Relaxed surfaces of Pt5MgSi (P4/mmm)

Miller indices refer to the conventional cell with roughly a = 3.9 Å, c = 6.9 Å. A slab's termination, or an adsorbate's site, needn't be the most stable one. Unless it was free, the lattice is the bulk crystal's, which may come from another functional.

A (112) slab with H added as an adsorbate (HMg8Pt40Si8), relaxed in RPBE with the first 28 atoms held:
57
Lattice="5.6152 9.0708 0 -5.6152 9.0708 0 0 0 21.3071" pbc="T T F"
Pt -1.357 3.09 5.985
Pt 1.357 3.09 5.985
Pt -1.357 12.161 5.985
Pt 1.357 12.161 5.985
Pt 0 5.55 6.071
Mg -2.808 5.614 6.074
Mg 2.808 5.614 6.074
Pt 0 14.62 6.071
Si -2.808 10.105 6.187
Si 2.808 10.105 6.187
Pt -4.231 8.083 6.294
Pt -1.384 8.083 6.294
Pt 1.384 8.083 6.294
Pt 4.231 8.083 6.294
Pt -4.228 10.412 8.15
Pt -1.388 10.412 8.15
Pt 1.388 10.412 8.15
Pt 4.228 10.412 8.15
Mg 0 3.873 8.317
Si 0 8.364 8.3
Pt -2.808 12.911 8.272
Mg 0 12.944 8.317
Pt 2.808 12.911 8.272
Si 0 17.434 8.3
Pt -1.41 6.335 8.503
Pt 1.41 6.335 8.503
Pt -1.41 15.406 8.503
Pt 1.41 15.406 8.503
Pt -4.219 8.717 10.304
Pt -1.395 8.717 10.304
Pt 1.395 8.718 10.304
Pt 4.221 8.718 10.304
Pt 0.001 2.138 10.547
Si -2.808 6.688 10.5
Si 2.808 6.687 10.502
Mg -2.808 11.186 10.52
Pt -0.002 11.209 10.547
Mg 2.807 11.175 10.487
Pt -1.422 4.636 10.657
Pt 1.417 4.638 10.665
Pt -1.417 13.709 10.664
Pt 1.421 13.707 10.658
Pt -4.19 6.966 12.508
Pt -1.428 6.966 12.509
Pt 1.421 6.969 12.507
Pt 4.192 6.969 12.508
Si -0.015 4.954 12.628
Si 0.012 14.025 12.629
Mg 0 0.356 12.742
Mg 0 9.426 12.742
Pt -2.808 9.493 12.735
Pt 2.807 9.497 12.729
Pt -1.451 2.88 12.813
Pt 1.449 11.95 12.813
Pt 1.411 2.898 12.878
Pt -1.412 11.969 12.878
H -2.81 12.293 13.89

A (112) slab with H added as an adsorbate (HMg8Pt40Si8), relaxed in RPBE with the first 28 atoms held:
57
Lattice="5.6152 9.0708 0 -5.6152 9.0708 0 0 0 21.3071" pbc="T T F"
Pt -1.357 3.09 5.985
Pt 1.357 3.09 5.985
Pt -1.357 12.161 5.985
Pt 1.357 12.161 5.985
Pt 0 5.55 6.071
Mg -2.808 5.614 6.074
Mg 2.808 5.614 6.074
Pt 0 14.62 6.071
Si -2.808 10.105 6.187
Si 2.808 10.105 6.187
Pt -4.231 8.083 6.294
Pt -1.384 8.083 6.294
Pt 1.384 8.083 6.294
Pt 4.231 8.083 6.294
Pt -4.228 10.412 8.15
Pt -1.388 10.412 8.15
Pt 1.388 10.412 8.15
Pt 4.228 10.412 8.15
Mg 0 3.873 8.317
Si 0 8.364 8.3
Pt -2.808 12.911 8.272
Mg 0 12.944 8.317
Pt 2.808 12.911 8.272
Si 0 17.434 8.3
Pt -1.41 6.335 8.503
Pt 1.41 6.335 8.503
Pt -1.41 15.406 8.503
Pt 1.41 15.406 8.503
Pt -4.219 8.717 10.309
Pt -1.396 8.717 10.309
Pt 1.392 8.711 10.306
Pt 4.223 8.711 10.306
Pt 0.006 2.14 10.539
Si -2.808 6.689 10.497
Si 2.808 6.686 10.504
Mg -2.808 11.171 10.534
Pt -0.006 11.211 10.539
Mg 2.808 11.171 10.482
Pt -1.421 4.637 10.652
Pt 1.42 4.638 10.66
Pt -1.42 13.709 10.66
Pt 1.421 13.707 10.652
Pt -4.188 6.967 12.502
Pt -1.427 6.967 12.502
Pt 1.423 6.959 12.514
Pt 4.192 6.959 12.514
Si -0.002 4.94 12.62
Si 0.002 14.011 12.62
Mg 0.001 0.365 12.737
Mg -0.001 9.436 12.737
Pt 2.808 9.494 12.72
Pt -1.463 2.889 12.81
Pt -2.808 9.465 12.833
Pt 1.463 11.96 12.81
Pt 1.419 2.91 12.871
Pt -1.419 11.981 12.871
H -2.808 10.974 13.774
